Relaxed structures from a DFT study of a free-standing 4.07 nm thick (111) film of Pt (Fm-3m); 18 atomic layers

They can include metastable forms, forms that only their symmetry keeps from distorting, and reference structures, such as a clean host or a free molecule. Many lattices were held, and may come from another functional.

A film (18 Pt atoms), relaxed in PBEsol:
18
Lattice="2.7698 0 0 1.3849 2.3988 0 0 0 53.4" pbc="T T F"
Pt 2.77 1.599 7.472
Pt 1.385 0.8 9.751
Pt 0 0 12.003
Pt 2.77 1.599 14.256
Pt 1.385 0.8 16.52
Pt 0 0 18.784
Pt 2.77 1.599 21.045
Pt 1.385 0.8 23.308
Pt 0 0 25.569
Pt 2.77 1.599 27.831
Pt 1.385 0.8 30.092
Pt 0 0 32.355
Pt 2.77 1.599 34.616
Pt 1.385 0.8 36.88
Pt 0 0 39.144
Pt 2.77 1.599 41.397
Pt 1.385 0.8 43.649
Pt 0 0 45.928
